Relaxed crystal structures

RaCu2O3 (Cmmm), relaxed in r2SCAN+U:
{"group": "Cmmm", "cell": {"a": 4.001, "b": 11.673, "c": 4.076}, "sites": [["Ra", "2a", 0, 0, 0], ["Cu", "4j", 0, 0.3357, 0.5], ["O", "2c", 0.5, 0, 0.5], ["O", "4j", 0, 0.1744, 0.5]]}

Cu2MgO3 (Cmmm), relaxed in r2SCAN+U:
{"group": "Cmmm", "cell": {"a": 3.876, "b": 10.995, "c": 2.921}, "sites": [["Mg", "2a", 0, 0, 0], ["Cu", "4j", 0, 0.3317, 0.5], ["O", "2c", 0.5, 0, 0.5], ["O", "4j", 0, 0.1547, 0.5]]}

BaCu2O3 (Cmmm), relaxed in r2SCAN+U:
{"group": "Cmmm", "cell": {"a": 3.977, "b": 11.653, "c": 3.872}, "sites": [["Ba", "2a", 0, 0, 0], ["Cu", "4j", 0, 0.3353, 0.5], ["O", "2c", 0.5, 0, 0.5], ["O", "4j", 0, 0.1733, 0.5]]}

Cu2MgO3 (Pmmn), relaxed in r2SCAN+U:
{"group": "Pmmn", "origin": 2, "cell": {"a": 4.009, "b": 9.347, "c": 3.174}, "sites": [["Cu", "4e", 0.25, 0.5863, 0.1733], ["Mg", "2a", 0.25, 0.25, 0.3721], ["O", "2b", 0.25, 0.75, 0.5415], ["O", "4e", 0.25, 0.0962, 0.8804]]}
